Relaxed structures: I41/amd YSi2(101) on P-3m1 BaMg2P2(0001)

4 cells of YSi2(101) on 7 of BaMg2P2(0001), with [11-1] along [1-100]; the film is strained by −0.4% and −3.6% in the plane and +2.7% along its normal. The learned potential PET-MAD placed the film on the substrate, for up to three pairs of terminations. DFT then relaxed up to 6 Å on each side of the interface, with the rest of the substrate held and the rest of the film rigid, and the same atoms of each slab alone.

The interface (21 Ba, 42 Mg, 42 P, 64 Si and 32 Y atoms), relaxed in r2SCAN+rVV10:
201
Lattice="0 7.5345 0 -15.2251 -3.7672 0 0 0 50.4" pbc="T T F"
Mg -13.056 -2.51 6.75
Mg -10.881 1.257 6.75
Mg -6.531 1.257 6.75
Mg -2.181 1.257 6.75
Mg -8.706 5.025 6.75
Mg -4.356 5.025 6.75
Mg -0.006 5.025 6.75
P -10.879 -1.256 7.302
P -6.529 -1.256 7.302
P -13.054 2.511 7.302
P -8.704 2.511 7.302
P -4.354 2.511 7.302
P -0.004 2.512 7.302
P -2.179 6.279 7.302
Ba -13.049 0.003 9.483
Ba -8.699 0.003 9.483
Ba -4.349 0.003 9.483
Ba 0.001 0.003 9.483
Ba -10.874 3.77 9.483
Ba -6.524 3.77 9.483
Ba -2.174 3.77 9.483
P -13.05 -2.511 11.568
P -10.875 1.256 11.568
P -6.525 1.256 11.568
P -2.175 1.256 11.568
P -8.7 5.023 11.568
P -4.35 5.023 11.568
P 0 5.023 11.568
Mg -10.875 -1.256 12.327
Mg -6.525 -1.256 12.327
Mg -13.05 2.512 12.327
Mg -8.7 2.512 12.327
Mg -4.35 2.511 12.327
Mg 0 2.511 12.327
Mg -2.175 6.279 12.327
Mg -13.05 -2.511 14.184
Mg -10.875 1.256 14.184
Mg -6.525 1.256 14.184
Mg -2.175 1.256 14.184
Mg -8.7 5.023 14.184
Mg -4.35 5.023 14.184
Mg 0 5.023 14.184
P -10.875 -1.256 14.943
P -6.525 -1.256 14.943
P -13.05 2.512 14.943
P -8.7 2.512 14.943
P -4.35 2.511 14.943
P 0 2.511 14.943
P -2.175 6.279 14.943
Ba -13.05 0 17.045
Ba -8.7 0 17.045
Ba -4.35 0 17.045
Ba 0 0 17.045
Ba -10.875 3.767 17.045
Ba -6.525 3.767 17.045
Ba -2.175 3.767 17.045
P -13.05 -2.511 19.146
P -10.875 1.256 19.146
P -6.525 1.256 19.146
P -2.175 1.256 19.146
P -8.7 5.023 19.146
P -4.35 5.023 19.146
P 0 5.023 19.146
Mg -10.875 -1.256 19.905
Mg -6.525 -1.256 19.905
Mg -13.05 2.512 19.905
Mg -8.7 2.512 19.905
Mg -4.35 2.511 19.905
Mg 0 2.511 19.905
Mg -2.175 6.279 19.905
Mg -13.05 -2.511 21.763
Mg -10.875 1.256 21.763
Mg -6.525 1.256 21.763
Mg -2.175 1.256 21.763
Mg -8.7 5.023 21.763
Mg -4.35 5.023 21.763
Mg 0 5.023 21.763
P -10.875 -1.256 22.522
P -6.525 -1.256 22.522
P -13.05 2.512 22.522
P -8.7 2.512 22.522
P -4.35 2.511 22.522
P 0 2.511 22.522
P -2.175 6.279 22.522
Ba -13.024 0.032 24.614
Ba -0.014 0.026 24.614
Ba -10.9 3.674 24.59
Ba -6.501 3.721 24.587
Ba -2.182 3.807 24.562
Ba -8.674 0.02 24.655
Ba -4.356 0.059 24.679
P -8.674 4.974 26.539
P -4.326 5.075 26.533
P -15.21 1.342 26.568
P -13.096 -2.472 26.753
P -2.194 1.353 26.863
P -10.811 1.088 26.985
P -6.561 1.186 27.075
Mg -10.839 -1.506 27.175
Mg -0.037 2.707 27.227
Mg -6.509 -1.49 27.372
Mg -2.148 6.205 27.507
Mg -13.103 2.459 27.667
Mg -8.753 2.666 27.661
Mg -4.305 2.848 27.667
Y -9.134 -0.134 29.407
Y -12.972 -1.332 29.5
Y -5.455 0.59 29.618
Y -1.678 1.395 29.611
Si -10.497 4.828 29.835
Si -14.435 3.664 29.925
Si -6.785 5.623 30.022
Si -3.034 6.426 30.053
Si -13.698 1.505 30.401
Si -9.891 2.619 30.35
Si -6.127 3.411 30.39
Si -2.316 4.246 30.41
Si -0.107 3.622 30.893
Si -11.474 0.95 30.985
Si -3.971 2.704 31.027
Si -7.76 1.894 31.103
Si -10.962 -1.253 31.641
Si -14.757 -2.309 31.687
Si -7.2 -0.333 31.693
Si -3.364 0.501 31.741
Y -12.248 3.578 32.282
Y -8.507 4.583 32.29
Y -4.688 5.409 32.315
Y -0.83 6.307 32.3
Y -13.287 -0.177 33.277
Y -9.491 0.783 33.319
Y -5.675 1.702 33.304
Y -1.863 2.622 33.276
Si -14.598 -2.841 33.934
Si -10.816 -1.869 33.888
Si -6.995 -0.946 33.932
Si -3.171 -0.038 33.973
Si -13.998 2.524 34.53
Si -10.205 3.489 34.546
Si -2.587 5.329 34.54
Si -6.404 4.414 34.553
Si -11.821 1.87 34.947
Si -8.014 2.812 34.947
Si -4.208 3.754 34.947
Si -0.402 4.696 34.947
Si -15.041 -1.253 35.586
Si -11.234 -0.312 35.586
Si -7.428 0.63 35.586
Si -3.622 1.572 35.586
Y -12.542 -2.971 36.232
Y -8.736 -2.029 36.232
Y -4.929 -1.087 36.232
Y -1.123 -0.145 36.232
Y -13.553 0.81 37.202
Y -9.747 1.751 37.202
Y -5.941 2.693 37.202
Y -2.134 3.635 37.202
Si -14.861 -1.848 37.843
Si -11.055 -0.906 37.843
Si -7.249 0.036 37.843
Si -3.443 0.978 37.843
Si -14.276 3.506 38.487
Si -10.469 4.448 38.487
Si -6.663 5.39 38.487
Si -2.857 6.332 38.487
Si -12.081 2.836 38.864
Si -8.275 3.778 38.864
Si -4.468 4.719 38.864
Si -0.662 5.661 38.864
Si -11.49 0.681 39.469
Si -7.683 1.623 39.469
Si -3.877 2.565 39.469
Si -0.071 3.507 39.469
Y -12.798 -2.009 40.107
Y -8.992 -1.067 40.107
Y -5.186 -0.125 40.107
Y -1.38 0.817 40.107
Y -13.824 1.845 41.129
Y -10.018 2.787 41.129
Y -6.211 3.729 41.129
Y -2.405 4.671 41.129
Si -15.137 -0.829 41.691
Si -11.33 0.113 41.691
Si -7.524 1.055 41.691
Si -3.718 1.997 41.691
Si -14.541 -3.035 42.383
Si -10.735 -2.094 42.383
Si -6.929 -1.152 42.383
Si -3.122 -0.21 42.383
Si -12.353 3.846 42.987
Si -8.547 4.788 42.987
Si -4.74 5.73 42.987
Si -0.934 6.672 42.987
Si -11.716 1.633 43.477
Si -7.91 2.574 43.477
Si -4.103 3.516 43.477
Si -0.297 4.458 43.477
Y -13.102 -0.854 43.711
Y -9.296 0.087 43.711
Y -5.489 1.029 43.711
Y -1.683 1.971 43.711

The strained slab of I41/amd YSi2(101) alone (64 Si and 32 Y atoms), relaxed in r2SCAN+rVV10:
96
Lattice="0 7.5345 0 -15.2251 -3.7672 0 0 0 28" pbc="T T F"
Y -12.968 -1.276 6.985
Y -9.162 -0.334 6.985
Y -5.356 0.607 6.985
Y -1.549 1.549 6.985
Si -14.35 3.759 7.189
Si -10.544 4.701 7.189
Si -6.738 5.642 7.189
Si -2.932 6.584 7.189
Si -13.723 1.573 7.788
Si -9.917 2.515 7.789
Si -6.11 3.457 7.788
Si -2.304 4.398 7.789
Si -11.528 0.889 8.268
Si -7.722 1.83 8.268
Si -3.916 2.772 8.268
Si -0.11 3.714 8.268
Si -14.745 -2.263 9
Si -10.939 -1.321 9
Si -7.133 -0.379 9
Si -3.326 0.562 9
Y -12.251 3.571 9.607
Y -8.444 4.512 9.606
Y -4.638 5.454 9.606
Y -0.832 6.396 9.607
Y -13.266 -0.173 10.578
Y -9.46 0.769 10.578
Y -5.653 1.711 10.578
Y -1.847 2.651 10.578
Si -14.571 -2.828 11.234
Si -10.765 -1.886 11.234
Si -6.959 -0.945 11.234
Si -3.153 -0.003 11.234
Si -13.99 2.538 11.853
Si -10.184 3.479 11.853
Si -6.378 4.421 11.853
Si -2.571 5.363 11.853
Si -11.805 1.892 12.227
Si -7.999 2.834 12.227
Si -4.192 3.776 12.227
Si -0.386 4.718 12.227
Si -15.025 -1.231 12.866
Si -11.219 -0.289 12.866
Si -7.412 0.652 12.866
Si -3.606 1.594 12.866
Y -12.526 -2.949 13.512
Y -8.72 -2.007 13.512
Y -4.914 -1.065 13.512
Y -1.107 -0.123 13.512
Y -13.537 0.832 14.481
Y -9.731 1.774 14.481
Y -5.925 2.715 14.481
Y -2.118 3.657 14.481
Si -14.846 -1.826 15.122
Si -11.039 -0.884 15.122
Si -7.233 0.058 15.122
Si -3.427 1 15.122
Si -14.26 3.528 15.767
Si -10.454 4.47 15.767
Si -6.647 5.412 15.767
Si -2.841 6.354 15.767
Si -12.065 2.858 16.143
Si -8.259 3.8 16.143
Si -4.452 4.742 16.143
Si -0.646 5.683 16.143
Si -11.474 0.704 16.748
Si -7.668 1.645 16.748
Si -3.861 2.587 16.748
Si -0.055 3.529 16.748
Y -12.783 -1.986 17.386
Y -8.976 -1.045 17.386
Y -5.17 -0.103 17.386
Y -1.364 0.839 17.386
Y -13.808 1.867 18.409
Y -10.002 2.809 18.409
Y -6.195 3.751 18.409
Y -2.389 4.693 18.409
Si -15.121 -0.806 18.971
Si -11.315 0.135 18.971
Si -7.508 1.077 18.971
Si -3.702 2.019 18.971
Si -14.525 -3.013 19.662
Si -10.719 -2.072 19.662
Si -6.913 -1.13 19.662
Si -3.107 -0.188 19.662
Si -12.337 3.868 20.266
Si -8.531 4.81 20.266
Si -4.725 5.752 20.266
Si -0.918 6.694 20.266
Si -11.7 1.655 20.757
Si -7.894 2.596 20.757
Si -4.088 3.538 20.757
Si -0.281 4.48 20.757
Y -13.086 -0.832 20.99
Y -9.28 0.11 20.99
Y -5.473 1.051 20.99
Y -1.667 1.993 20.99

The interface (21 Ba, 42 Mg, 42 P, 64 Si and 32 Y atoms), relaxed in r2SCAN+rVV10:
201
Lattice="0 7.5345 0 -15.2251 -3.7672 0 0 0 51.2" pbc="T T F"
Mg -13.056 -2.51 6.871
Mg -10.881 1.257 6.871
Mg -6.531 1.257 6.871
Mg -2.181 1.257 6.871
Mg -8.706 5.025 6.871
Mg -4.356 5.025 6.871
Mg -0.006 5.025 6.871
P -10.879 -1.256 7.423
P -6.529 -1.256 7.423
P -13.054 2.511 7.423
P -8.704 2.511 7.423
P -4.354 2.511 7.423
P -0.004 2.512 7.423
P -2.179 6.279 7.423
Ba -13.049 0.003 9.604
Ba -8.699 0.003 9.604
Ba -4.349 0.003 9.604
Ba 0.001 0.003 9.604
Ba -10.874 3.77 9.604
Ba -6.524 3.77 9.604
Ba -2.174 3.77 9.604
P -13.05 -2.511 11.689
P -10.875 1.256 11.689
P -6.525 1.256 11.689
P -2.175 1.256 11.689
P -8.7 5.023 11.689
P -4.35 5.023 11.689
P 0 5.023 11.689
Mg -10.875 -1.256 12.448
Mg -6.525 -1.256 12.448
Mg -13.05 2.512 12.448
Mg -8.7 2.512 12.448
Mg -4.35 2.511 12.448
Mg 0 2.511 12.448
Mg -2.175 6.279 12.448
Mg -13.05 -2.511 14.305
Mg -10.875 1.256 14.305
Mg -6.525 1.256 14.305
Mg -2.175 1.256 14.305
Mg -8.7 5.023 14.305
Mg -4.35 5.023 14.305
Mg 0 5.023 14.305
P -10.875 -1.256 15.064
P -6.525 -1.256 15.064
P -13.05 2.512 15.064
P -8.7 2.512 15.064
P -4.35 2.511 15.064
P 0 2.511 15.064
P -2.175 6.279 15.064
Ba -13.05 0 17.166
Ba -8.7 0 17.166
Ba -4.35 0 17.166
Ba 0 0 17.166
Ba -10.875 3.767 17.166
Ba -6.525 3.767 17.166
Ba -2.175 3.767 17.166
P -13.05 -2.511 19.268
P -10.875 1.256 19.268
P -6.525 1.256 19.268
P -2.175 1.256 19.268
P -8.7 5.023 19.268
P -4.35 5.023 19.268
P 0 5.023 19.268
Mg -10.875 -1.256 20.026
Mg -6.525 -1.256 20.026
Mg -13.05 2.512 20.026
Mg -8.7 2.512 20.026
Mg -4.35 2.511 20.026
Mg 0 2.511 20.026
Mg -2.175 6.279 20.026
Mg -13.05 -2.511 21.884
Mg -10.875 1.256 21.884
Mg -6.525 1.256 21.884
Mg -2.175 1.256 21.884
Mg -8.7 5.023 21.884
Mg -4.35 5.023 21.884
Mg 0 5.023 21.884
P -10.875 -1.256 22.643
P -6.525 -1.256 22.643
P -13.05 2.512 22.643
P -8.7 2.512 22.643
P -4.35 2.511 22.643
P 0 2.511 22.643
P -2.175 6.279 22.643
Ba -10.818 3.741 24.646
Ba -8.711 -0.025 24.73
Ba -4.356 0.005 24.726
Ba -6.505 3.801 24.725
Ba -0.035 7.448 24.731
Ba -13.054 0.025 24.794
Ba -2.194 3.821 24.82
P -13.009 -2.619 26.438
P -6.637 1.277 26.571
P -2.219 1.273 26.76
P -8.571 5.065 26.849
P -4.292 5.09 27.073
P -15.214 1.176 27.311
Mg -10.854 -1.597 27.418
Mg -15.135 -1.428 27.373
Mg -6.405 -1.077 27.53
Mg -4.707 2.52 27.617
Mg -8.755 2.529 27.703
Mg -2.136 6.42 27.844
P -10.925 0.956 27.898
Mg -13.074 2.675 27.895
Si -2.673 1.784 29.11
Si -6.871 3.042 29.487
Si -11.018 4.122 29.519
Si -14.422 -2.6 29.586
Y -8.446 -2.044 29.87
Y -4.485 4.741 29.961
Y -12.091 -0.644 30.149
Y -0.622 3.894 30.088
Y -5.385 1.153 31.037
Y -9.308 2.139 31.054
Y -1.585 0.212 31.237
Y -13.059 3.114 31.323
Si -2.989 2.735 31.429
Si -6.819 3.755 31.666
Si -10.618 4.741 31.708
Si -14.412 -1.858 31.751
Si -6.173 5.941 32.118
Si -9.957 -0.616 32.186
Si -2.425 4.909 32.188
Si -13.807 0.324 32.288
Si -7.761 0.034 32.529
Si -3.978 -0.941 32.598
Si -11.589 0.959 32.672
Si -0.256 5.627 32.673
Si -3.409 1.274 33.297
Si -7.207 2.174 33.325
Si -10.979 3.14 33.345
Si -14.824 -3.484 33.38
Y -4.725 3.934 33.946
Y -12.321 -1.69 33.98
Y -0.938 2.985 33.962
Y -8.507 4.909 33.952
Y -5.727 0.078 34.851
Y -9.528 1.032 34.864
Y -13.341 1.985 34.905
Y -1.936 6.702 34.897
Si -14.642 -2.833 35.554
Si -3.223 1.876 35.554
Si -7.03 2.817 35.554
Si -10.836 3.759 35.554
Si -10.25 -1.595 36.198
Si -14.056 -0.653 36.198
Si -2.638 4.056 36.198
Si -6.444 4.998 36.198
Si -8.055 -0.924 36.575
Si -11.862 0.017 36.575
Si -0.443 4.726 36.575
Si -4.249 5.668 36.575
Si -3.663 0.315 37.214
Si -7.469 1.257 37.214
Si -11.275 2.199 37.214
Si -15.082 3.141 37.214
Y -12.583 -2.676 37.86
Y -1.164 2.033 37.86
Y -4.971 2.975 37.86
Y -8.777 3.916 37.86
Y -5.981 -0.806 38.829
Y -9.788 0.136 38.829
Y -13.594 1.078 38.829
Y -2.175 5.787 38.829
Si -3.495 0.878 39.472
Si -7.301 1.82 39.472
Si -11.108 2.762 39.472
Si -14.914 3.704 39.472
Si -14.325 -1.667 40.124
Si -2.906 3.042 40.124
Si -6.712 3.984 40.124
Si -10.518 4.926 40.124
Si -8.319 -1.919 40.452
Si -12.125 -0.977 40.452
Si -0.707 3.732 40.452
Si -4.513 4.673 40.452
Si -3.917 -0.71 41.146
Si -7.724 0.232 41.146
Si -11.53 1.174 41.146
Si -0.111 5.883 41.146
Y -1.458 0.927 41.706
Y -5.264 1.869 41.706
Y -9.07 2.81 41.706
Y -12.877 3.752 41.706
Y -10.08 -0.977 42.741
Y -13.886 -0.035 42.741
Y -2.467 4.674 42.741
Y -6.274 5.615 42.741
Si -3.819 -0.303 43.443
Si -7.625 0.639 43.443
Si -11.431 1.581 43.443
Si -0.012 6.29 43.443
Si -14.633 -2.812 43.975
Si -3.214 1.897 43.975
Si -7.021 2.838 43.975
Si -10.827 3.78 43.975
Si -12.439 -2.122 44.338
Si -1.02 2.587 44.338
Si -4.826 3.529 44.338
Si -8.633 4.47 44.338

The strained slab of I41/amd YSi2(101) alone (64 Si and 32 Y atoms), relaxed in r2SCAN+rVV10:
96
Lattice="0 7.5345 0 -15.2251 -3.7672 0 0 0 28" pbc="T T F"
Si -14.551 -2.573 6.58
Si -3.132 2.136 6.58
Si -6.938 3.078 6.58
Si -10.744 4.02 6.58
Y -8.337 -1.984 7.282
Y -12.144 -1.042 7.282
Y -0.725 3.667 7.282
Y -4.531 4.609 7.282
Y -1.621 0.213 8.253
Y -5.427 1.155 8.253
Y -9.233 2.097 8.253
Y -13.039 3.038 8.253
Si -14.416 -1.976 8.814
Si -2.998 2.733 8.814
Si -6.804 3.675 8.814
Si -10.61 4.617 8.814
Si -9.995 -0.724 9.324
Si -13.801 0.218 9.324
Si -2.382 4.927 9.324
Si -6.189 5.869 9.324
Si -7.803 -0.064 9.703
Si -11.61 0.878 9.703
Si -0.191 5.587 9.703
Si -3.997 6.528 9.703
Si -14.828 -3.561 10.446
Si -3.409 1.148 10.446
Si -7.215 2.09 10.446
Si -11.021 3.032 10.446
Y -12.332 -1.779 11.062
Y -0.913 2.93 11.062
Y -4.72 3.872 11.062
Y -8.526 4.814 11.062
Y -5.744 -0.007 11.956
Y -9.55 0.935 11.956
Y -13.356 1.877 11.956
Y -1.937 6.586 11.956
Si -14.646 -2.921 12.653
Si -3.227 1.788 12.653
Si -7.034 2.73 12.653
Si -10.84 3.671 12.653
Si -10.254 -1.683 13.297
Si -14.06 -0.741 13.297
Si -2.641 3.968 13.297
Si -6.448 4.91 13.297
Si -8.059 -1.012 13.674
Si -11.865 -0.07 13.674
Si -0.447 4.639 13.674
Si -4.253 5.58 13.674
Si -3.667 0.228 14.313
Si -7.473 1.169 14.313
Si -11.279 2.111 14.313
Si -15.085 3.053 14.313
Y -12.587 -2.764 14.959
Y -1.168 1.945 14.959
Y -4.974 2.887 14.959
Y -8.78 3.829 14.959
Y -5.985 -0.893 15.928
Y -9.791 0.048 15.928
Y -13.598 0.99 15.928
Y -2.179 5.699 15.928
Si -3.499 0.79 16.571
Si -7.305 1.732 16.571
Si -11.111 2.674 16.571
Si -14.918 3.616 16.571
Si -14.328 -1.755 17.223
Si -2.91 2.954 17.223
Si -6.716 3.896 17.223
Si -10.522 4.838 17.223
Si -8.323 -2.007 17.551
Si -12.129 -1.065 17.551
Si -0.71 3.644 17.551
Si -4.516 4.585 17.551
Si -3.921 -0.797 18.245
Si -7.727 0.144 18.245
Si -11.534 1.086 18.245
Si -0.115 5.795 18.245
Y -1.462 0.839 18.805
Y -5.268 1.781 18.805
Y -9.074 2.723 18.805
Y -12.88 3.664 18.805
Y -10.084 -1.065 19.84
Y -13.89 -0.123 19.84
Y -2.471 4.586 19.84
Y -6.277 5.528 19.84
Si -3.822 -0.391 20.542
Si -7.629 0.551 20.542
Si -11.435 1.493 20.542
Si -0.016 6.202 20.542
Si -14.637 -2.9 21.074
Si -3.218 1.809 21.074
Si -7.024 2.751 21.074
Si -10.831 3.692 21.074
Si -12.443 -2.21 21.437
Si -1.024 2.499 21.437
Si -4.83 3.441 21.437
Si -8.636 4.383 21.437

The interface (21 Ba, 42 Mg, 42 P, 64 Si and 32 Y atoms), relaxed in r2SCAN+rVV10:
201
Lattice="0 7.5345 0 -15.2251 -3.7672 0 0 0 51.2" pbc="T T F"
Mg -13.056 -2.51 6.809
Mg -10.881 1.257 6.809
Mg -6.531 1.257 6.809
Mg -2.181 1.257 6.809
Mg -8.706 5.025 6.809
Mg -4.356 5.025 6.809
Mg -0.006 5.025 6.809
P -10.879 -1.256 7.361
P -6.529 -1.256 7.361
P -13.054 2.511 7.361
P -8.704 2.511 7.361
P -4.354 2.511 7.361
P -0.004 2.512 7.361
P -2.179 6.279 7.361
Ba -13.049 0.003 9.542
Ba -8.699 0.003 9.542
Ba -4.349 0.003 9.542
Ba 0.001 0.003 9.542
Ba -10.874 3.77 9.542
Ba -6.524 3.77 9.542
Ba -2.174 3.77 9.542
P -13.05 -2.511 11.627
P -10.875 1.256 11.627
P -6.525 1.256 11.627
P -2.175 1.256 11.627
P -8.7 5.023 11.627
P -4.35 5.023 11.627
P 0 5.023 11.627
Mg -10.875 -1.256 12.386
Mg -6.525 -1.256 12.386
Mg -13.05 2.512 12.386
Mg -8.7 2.512 12.386
Mg -4.35 2.511 12.386
Mg 0 2.511 12.386
Mg -2.175 6.279 12.386
Mg -13.05 -2.511 14.244
Mg -10.875 1.256 14.244
Mg -6.525 1.256 14.244
Mg -2.175 1.256 14.244
Mg -8.7 5.023 14.244
Mg -4.35 5.023 14.244
Mg 0 5.023 14.244
P -10.875 -1.256 15.002
P -6.525 -1.256 15.002
P -13.05 2.512 15.002
P -8.7 2.512 15.002
P -4.35 2.511 15.002
P 0 2.511 15.002
P -2.175 6.279 15.002
Ba -13.05 0 17.104
Ba -8.7 0 17.104
Ba -4.35 0 17.104
Ba 0 0 17.104
Ba -10.875 3.767 17.104
Ba -6.525 3.767 17.104
Ba -2.175 3.767 17.104
P -13.05 -2.511 19.206
P -10.875 1.256 19.206
P -6.525 1.256 19.206
P -2.175 1.256 19.206
P -8.7 5.023 19.206
P -4.35 5.023 19.206
P 0 5.023 19.206
Mg -10.875 -1.256 19.965
Mg -6.525 -1.256 19.965
Mg -13.05 2.512 19.965
Mg -8.7 2.512 19.965
Mg -4.35 2.511 19.965
Mg 0 2.511 19.965
Mg -2.175 6.279 19.965
Mg -13.05 -2.511 21.822
Mg -10.875 1.256 21.822
Mg -6.525 1.256 21.822
Mg -2.175 1.256 21.822
Mg -8.7 5.023 21.822
Mg -4.35 5.023 21.822
Mg 0 5.023 21.822
P -10.875 -1.256 22.581
P -6.525 -1.256 22.581
P -13.05 2.512 22.581
P -8.7 2.512 22.581
P -4.35 2.511 22.581
P 0 2.511 22.581
P -2.175 6.279 22.581
Ba -4.349 0.039 24.622
Ba -13.07 -0.018 24.691
Ba -8.707 0.025 24.65
Ba -15.219 3.744 24.667
Ba -2.166 3.731 24.701
Ba -10.873 3.778 24.683
Ba -6.538 3.785 24.702
P -10.857 1.274 26.557
P -6.542 1.333 26.63
P -13.061 -2.579 26.689
P -2.256 1.249 26.719
P -4.32 4.989 26.865
P -0.014 4.966 26.915
P -8.625 5.046 27.095
Mg -10.954 -1.17 27.426
Mg -6.397 -1.028 27.405
Mg -2.147 6.394 27.503
Mg -0.05 2.07 27.649
Mg -8.736 2.343 27.65
Mg -12.917 2.502 27.57
Mg -4.43 2.312 27.729
Si -0.234 4.255 29.137
Si -4.2 4.853 29.193
Si -8.168 -1.977 29.353
Si -11.785 -0.781 29.883
Si -5.915 -1.168 30.029
Si -9.556 -0.122 29.964
Si -13.298 0.972 29.986
Si -2.023 5.558 30.053
Si -1.348 0.264 30.403
Si -5.208 1.091 30.356
Si -8.952 2.073 30.427
Si -12.726 3.153 30.462
Y -2.776 2.79 31.058
Y -14.162 -1.907 31.176
Y -6.542 3.701 31.172
Y -10.318 4.657 31.275
Y -11.29 0.984 32.241
Y -15.117 1.921 32.209
Y -3.709 6.575 32.241
Y -7.477 0.01 32.278
Si -1.28 0.683 32.741
Si -5.035 1.607 32.662
Si -8.834 2.583 32.743
Si -12.678 3.557 32.804
Si -0.678 2.885 33.314
Si -4.454 3.804 33.333
Si -12.052 -1.803 33.448
Si -8.223 4.765 33.411
Si -9.848 -1.147 33.806
Si -13.715 -0.213 33.766
Si -2.278 4.492 33.798
Si -6.033 5.445 33.832
Si -5.441 0.11 34.441
Si -9.261 1.04 34.446
Si -13.085 1.952 34.45
Si -1.651 6.662 34.443
Y -14.388 -2.912 35.086
Y -2.969 1.797 35.086
Y -6.775 2.739 35.086
Y -10.582 3.681 35.086
Y -7.786 -1.041 36.056
Y -11.592 -0.1 36.056
Y -0.174 4.609 36.056
Y -3.98 5.551 36.056
Si -1.482 -0.268 36.697
Si -5.288 0.674 36.697
Si -9.095 1.616 36.697
Si -12.901 2.558 36.697
Si -12.315 -2.796 37.341
Si -0.896 1.913 37.341
Si -4.702 2.855 37.341
Si -8.509 3.796 37.341
Si -10.12 -2.126 37.718
Si -13.927 -1.184 37.718
Si -2.508 3.525 37.718
Si -6.314 4.467 37.718
Si -5.728 -0.886 38.357
Si -9.534 0.056 38.357
Si -13.34 0.998 38.357
Si -1.921 5.707 38.357
Y -3.229 0.831 39.003
Y -7.035 1.773 39.003
Y -10.842 2.715 39.003
Y -14.648 3.657 39.003
Y -11.86 -1.105 39.939
Y -0.441 3.603 39.939
Y -4.247 4.545 39.939
Y -8.053 5.487 39.939
Si -5.558 -0.318 40.591
Si -9.364 0.624 40.591
Si -13.171 1.565 40.591
Si -1.752 6.274 40.591
Si -1.161 0.885 41.277
Si -4.968 1.827 41.277
Si -8.774 2.768 41.277
Si -12.58 3.71 41.277
Si -14.189 -2.203 41.588
Si -2.77 2.506 41.588
Si -6.576 3.447 41.588
Si -10.383 4.389 41.588
Si -9.788 -0.969 42.215
Si -13.595 -0.028 42.215
Si -2.176 4.681 42.215
Si -5.982 5.623 42.215
Y -3.525 -0.281 42.849
Y -7.331 0.661 42.849
Y -11.138 1.603 42.849
Y -14.944 2.545 42.849
Y -12.08 -1.982 43.713
Y -0.661 2.727 43.713
Y -4.467 3.669 43.713
Y -8.273 4.61 43.713
Si -5.845 -1.374 44.454
Si -9.651 -0.432 44.454
Si -13.457 0.51 44.454
Si -2.038 5.219 44.454

The strained slab of I41/amd YSi2(101) alone (64 Si and 32 Y atoms), relaxed in r2SCAN+rVV10:
96
Lattice="0 7.5345 0 -15.2251 -3.7672 0 0 0 28" pbc="T T F"
Si -7.952 -1.682 6.561
Si -11.758 -0.74 6.561
Si -0.339 3.969 6.561
Si -4.145 4.911 6.561
Si -5.747 -0.968 6.871
Si -9.553 -0.026 6.871
Si -13.359 0.916 6.871
Si -1.94 5.625 6.871
Si -1.367 0.268 7.455
Si -5.173 1.21 7.455
Si -8.979 2.152 7.455
Si -12.785 3.094 7.455
Y -14.141 -1.901 8.172
Y -2.722 2.808 8.172
Y -6.528 3.75 8.172
Y -10.334 4.692 8.172
Y -7.515 0.007 9.2
Y -11.321 0.949 9.2
Y -15.128 1.891 9.2
Y -3.709 6.6 9.2
Si -1.255 0.691 9.759
Si -5.062 1.633 9.759
Si -8.868 2.575 9.759
Si -12.674 3.517 9.759
Si -12.072 -1.852 10.404
Si -0.654 2.857 10.404
Si -4.46 3.799 10.404
Si -8.266 4.741 10.404
Si -9.892 -1.175 10.759
Si -13.698 -0.233 10.759
Si -2.279 4.476 10.759
Si -6.085 5.418 10.759
Si -5.469 0.045 11.428
Si -9.276 0.987 11.428
Si -13.082 1.929 11.428
Si -1.663 6.638 11.428
Y -14.414 -2.965 12.072
Y -2.995 1.744 12.072
Y -6.801 2.686 12.072
Y -10.607 3.627 12.072
Y -7.812 -1.095 13.042
Y -11.618 -0.153 13.042
Y -0.2 4.556 13.042
Y -4.006 5.498 13.042
Si -1.508 -0.321 13.683
Si -5.314 0.621 13.683
Si -9.12 1.563 13.683
Si -12.927 2.505 13.683
Si -12.341 -2.849 14.327
Si -0.922 1.86 14.327
Si -4.728 2.801 14.327
Si -8.534 3.743 14.327
Si -10.146 -2.179 14.703
Si -13.952 -1.237 14.703
Si -2.534 3.472 14.703
Si -6.34 4.414 14.703
Si -5.753 -0.939 15.342
Si -9.56 0.003 15.342
Si -13.366 0.944 15.342
Si -1.947 5.653 15.342
Y -3.255 0.778 15.989
Y -7.061 1.72 15.989
Y -10.867 2.662 15.989
Y -14.674 3.604 15.989
Y -11.885 -1.159 16.925
Y -0.467 3.55 16.925
Y -4.273 4.492 16.925
Y -8.079 5.434 16.925
Si -5.584 -0.371 17.576
Si -9.39 0.571 17.576
Si -13.196 1.512 17.576
Si -1.778 6.221 17.576
Si -1.187 0.832 18.263
Si -4.993 1.773 18.263
Si -8.8 2.715 18.263
Si -12.606 3.657 18.263
Si -14.215 -2.256 18.573
Si -2.796 2.453 18.573
Si -6.602 3.394 18.573
Si -10.408 4.336 18.573
Si -9.814 -1.023 19.201
Si -13.62 -0.081 19.201
Si -2.201 4.628 19.201
Si -6.008 5.57 19.201
Y -3.551 -0.334 19.835
Y -7.357 0.608 19.835
Y -11.164 1.55 19.835
Y -14.97 2.492 19.835
Y -12.105 -2.035 20.699
Y -0.687 2.674 20.699
Y -4.493 3.615 20.699
Y -8.299 4.557 20.699
Si -5.871 -1.427 21.439
Si -9.677 -0.485 21.439
Si -13.483 0.457 21.439
Si -2.064 5.166 21.439
